Relaxed structures: P63mc AlN(10-10) on Pmn21 Cu3AsS4(110)

4 cells of AlN(10-10) on 1 of Cu3AsS4(110), with [1-210] along [001]; the film is strained by −1.5% and −2.2% in the plane and +1.2% along its normal. The learned potential PET-MAD placed the film on the substrate, for up to three pairs of terminations. DFT then relaxed up to 6 Å on each side of the interface, with the rest of the substrate held and the rest of the film rigid, and the same atoms of each slab alone.

The interface (56 Al, 10 As, 30 Cu, 56 N and 40 S atoms), relaxed in r2SCAN+rVV10:
192
Lattice="6.1074 0 0 0 9.7234 0 0 0 56" pbc="T T F"
S 3.785 2.035 7.079
S 0.773 4.373 7.551
Cu 5.856 2.414 7.739
Cu 2.853 3.802 8.04
S 3.757 8.398 8.213
S 0.78 0.653 8.582
As 3.045 0.705 8.681
Cu 5.821 8.487 8.922
As 0.02 4.949 9.542
S 3.888 5.043 9.52
S 0.856 6.981 10
Cu 3.115 7.124 9.954
Cu 6.067 1.437 10.581
S 3.796 1.427 10.696
S 0.765 3.526 11.094
Cu 3.044 3.56 11.058
S 3.849 7.721 11.991
Cu 6.103 7.721 11.981
S 0.753 0.115 12.301
Cu 3.01 0.062 12.334
S 3.807 4.242 13.146
Cu 6.064 4.267 13.089
As 3.055 6.324 13.539
S 0.817 6.306 13.559
As 0.002 0.792 14.309
S 3.871 0.81 14.288
S 0.753 2.874 14.702
Cu 3.01 2.849 14.759
S 3.807 7.001 15.547
Cu 6.064 7.054 15.514
S 0.779 9.144 15.885
Cu 3.048 9.139 15.89
S 3.833 3.506 16.777
Cu 6.101 3.51 16.773
S 0.753 5.648 17.116
Cu 3.01 5.596 17.149
Cu 6.064 0.077 17.904
S 3.807 0.052 17.961
S 0.817 2.116 18.374
As 3.055 2.134 18.354
As 0.002 6.326 19.124
S 3.871 6.344 19.103
S 0.753 8.408 19.517
Cu 3.01 8.383 19.574
Cu 6.064 2.864 20.329
S 3.807 2.811 20.362
Cu 3.048 4.95 20.705
S 0.779 4.954 20.7
S 3.833 9.039 21.593
Cu 6.101 9.043 21.588
S 0.753 1.459 21.931
Cu 3.01 1.406 21.964
Cu 6.064 5.611 22.719
S 3.807 5.585 22.776
S 0.817 7.65 23.189
As 3.055 7.667 23.169
As 0.002 2.136 23.939
S 3.871 2.154 23.918
S 0.753 4.218 24.332
Cu 3.01 4.193 24.389
Cu 6.085 8.247 25.205
S 3.837 8.351 25.188
S 0.776 0.645 25.471
Cu 3.043 0.748 25.517
S 3.826 5.005 26.308
Cu 0.015 5.028 26.358
S 0.751 7.06 26.892
Cu 2.968 7.098 26.919
Cu 6.059 1.263 27.498
S 3.832 1.518 27.565
S 0.84 3.336 27.688
As 3.059 3.621 27.854
S 4.005 8.057 28.717
Cu 2.835 0.18 29.082
S 0.73 0.494 29.583
S 3.991 4.696 29.557
As 0.156 7.596 29.691
Cu 0.409 2.791 29.846
S 0.758 5.465 29.785
Cu 2.782 6.641 29.984
N 6.09 7.77 31.643
N 3.022 7.702 31.722
N 3.044 2.749 31.811
N 0.033 2.826 31.765
Al 3.1 4.541 31.787
Al 0.079 4.658 31.848
Al 3.034 9.537 31.794
Al 0.046 9.636 31.779
N 4.593 0.383 32.612
Al 4.579 2.267 32.6
N 4.623 5.267 32.633
Al 1.538 7.122 32.626
Al 4.553 7.136 32.579
N 1.54 0.382 32.711
Al 1.556 2.262 32.672
N 1.601 5.253 32.712
N 4.61 2.805 34.438
N 1.528 7.671 34.435
N 4.6 7.674 34.402
Al 4.599 9.548 34.443
N 1.538 2.809 34.483
Al 1.563 4.678 34.492
Al 4.608 4.682 34.452
Al 1.541 9.54 34.488
N 0.007 0.376 35.379
N 3.08 0.374 35.376
Al 0.014 2.258 35.377
Al 3.08 2.259 35.366
N 0.02 5.246 35.38
N 3.092 5.248 35.386
Al 0.008 7.118 35.364
Al 3.072 7.123 35.356
N 0.019 2.809 37.166
N 3.072 2.809 37.166
Al 0.019 4.686 37.173
Al 3.073 4.686 37.173
N 0.019 7.671 37.166
N 3.072 7.671 37.166
Al 0.019 9.547 37.173
Al 3.073 9.547 37.173
N 1.546 0.378 38.098
N 4.599 0.378 38.098
Al 1.545 2.255 38.091
Al 4.599 2.255 38.091
N 1.546 5.239 38.098
N 4.599 5.239 38.098
Al 1.545 7.116 38.091
Al 4.599 7.116 38.091
N 1.545 2.809 39.885
N 4.599 2.809 39.885
Al 1.546 4.686 39.892
Al 4.599 4.686 39.892
N 1.545 7.671 39.885
N 4.599 7.671 39.885
Al 1.546 9.547 39.892
Al 4.599 9.547 39.892
N 0.019 0.378 40.817
N 3.073 0.378 40.817
Al 0.018 2.255 40.81
Al 3.072 2.255 40.81
N 0.019 5.239 40.817
N 3.073 5.239 40.817
Al 0.018 7.116 40.81
Al 3.072 7.116 40.81
N 0.019 2.809 42.604
N 3.072 2.809 42.604
Al 0.019 4.686 42.611
Al 3.073 4.686 42.611
N 0.019 7.671 42.604
N 3.072 7.671 42.604
Al 0.019 9.547 42.611
Al 3.073 9.547 42.611
N 1.546 0.378 43.535
N 4.599 0.378 43.535
Al 1.545 2.255 43.528
Al 4.599 2.255 43.528
N 1.546 5.239 43.535
N 4.599 5.239 43.535
Al 1.545 7.116 43.528
Al 4.599 7.116 43.528
N 1.545 2.815 45.322
N 4.598 2.815 45.322
Al 1.545 4.695 45.335
Al 4.599 4.695 45.335
N 1.545 7.677 45.322
N 4.598 7.677 45.322
Al 1.545 9.557 45.335
Al 4.599 9.557 45.335
Al 0.018 2.242 46.205
Al 3.072 2.242 46.205
Al 0.018 7.104 46.205
Al 3.072 7.104 46.205
N 0.018 0.377 46.252
N 3.072 0.377 46.252
N 0.018 5.238 46.252
N 3.072 5.238 46.252
N 0.018 2.832 48.039
N 3.072 2.832 48.039
N 0.018 7.694 48.039
N 3.072 7.694 48.039
Al 0.018 4.706 48.121
Al 3.071 4.706 48.121
Al 0.018 9.568 48.121
Al 3.071 9.568 48.121
Al 1.544 2.132 48.729
Al 4.598 2.132 48.729
Al 1.544 6.994 48.729
Al 4.598 6.994 48.729
N 1.544 0.389 48.943
N 4.598 0.389 48.943
N 1.544 5.25 48.943
N 4.598 5.25 48.943

The strained slab of P63mc AlN(10-10) alone (56 Al and 56 N atoms), relaxed in r2SCAN+rVV10:
112
Lattice="6.1074 0 0 0 9.7234 0 0 0 30.24" pbc="T T F"
N 0.028 2.826 6.516
N 3.081 2.826 6.516
N 0.028 7.687 6.516
N 3.082 7.687 6.516
Al 0.028 4.568 6.736
Al 3.081 4.568 6.736
Al 0.028 9.43 6.736
Al 3.081 9.43 6.736
Al 1.555 2.282 7.338
Al 4.608 2.282 7.338
Al 1.555 7.144 7.338
Al 4.608 7.144 7.338
N 1.554 0.408 7.432
N 4.608 0.408 7.432
N 1.554 5.27 7.432
N 4.608 5.27 7.432
N 1.555 2.814 9.211
N 4.608 2.814 9.211
N 1.555 7.675 9.211
N 4.609 7.675 9.211
Al 1.555 4.68 9.259
Al 4.608 4.68 9.259
Al 1.555 9.541 9.259
Al 4.609 9.541 9.259
Al 0.028 2.27 10.127
Al 3.082 2.27 10.127
Al 0.028 7.131 10.127
Al 3.082 7.131 10.127
N 0.028 0.388 10.15
N 3.082 0.388 10.15
N 0.028 5.25 10.15
N 3.082 5.25 10.15
N 0.028 2.813 11.937
N 3.082 2.813 11.937
Al 0.029 4.69 11.944
Al 3.082 4.69 11.944
N 0.028 7.675 11.937
N 3.082 7.675 11.937
Al 0.029 9.552 11.944
Al 3.082 9.552 11.944
N 1.556 0.382 12.868
N 4.609 0.382 12.868
Al 1.555 2.259 12.861
Al 4.609 2.259 12.861
N 1.556 5.244 12.868
N 4.609 5.244 12.868
Al 1.555 7.121 12.861
Al 4.609 7.121 12.861
N 1.555 2.813 14.655
N 4.609 2.813 14.655
Al 1.556 4.69 14.662
Al 4.609 4.69 14.662
N 1.555 7.675 14.655
N 4.609 7.675 14.655
Al 1.556 9.552 14.662
Al 4.609 9.552 14.662
N 0.029 0.382 15.587
N 3.082 0.382 15.587
Al 0.028 2.259 15.58
Al 3.082 2.259 15.58
N 0.029 5.244 15.587
N 3.082 5.244 15.587
Al 0.028 7.121 15.58
Al 3.082 7.121 15.58
N 0.028 2.813 17.374
N 3.082 2.813 17.374
Al 0.029 4.69 17.381
Al 3.082 4.69 17.381
N 0.028 7.675 17.374
N 3.082 7.675 17.374
Al 0.029 9.552 17.381
Al 3.082 9.552 17.381
N 1.556 0.382 18.306
N 4.609 0.382 18.306
Al 1.555 2.259 18.299
Al 4.609 2.259 18.299
N 1.556 5.244 18.306
N 4.609 5.244 18.306
Al 1.555 7.121 18.299
Al 4.609 7.121 18.299
N 1.554 2.82 20.092
N 4.608 2.82 20.092
Al 1.555 4.7 20.105
Al 4.609 4.7 20.105
N 1.554 7.682 20.092
N 4.608 7.682 20.092
Al 1.555 9.561 20.105
Al 4.609 9.561 20.105
N 0.028 0.381 21.022
N 3.082 0.381 21.022
Al 0.028 2.246 20.975
Al 3.082 2.246 20.975
N 0.028 5.243 21.022
N 3.082 5.243 21.022
Al 0.028 7.108 20.975
Al 3.082 7.108 20.975
N 0.028 2.837 22.809
N 3.081 2.837 22.809
N 0.028 7.699 22.809
N 3.081 7.699 22.809
Al 0.027 4.711 22.891
Al 3.081 4.711 22.891
Al 0.027 9.572 22.891
Al 3.081 9.572 22.891
Al 1.554 2.136 23.499
Al 4.607 2.136 23.499
Al 1.554 6.998 23.499
Al 4.607 6.998 23.499
N 1.554 0.393 23.713
N 4.607 0.393 23.713
N 1.554 5.255 23.713
N 4.607 5.255 23.713
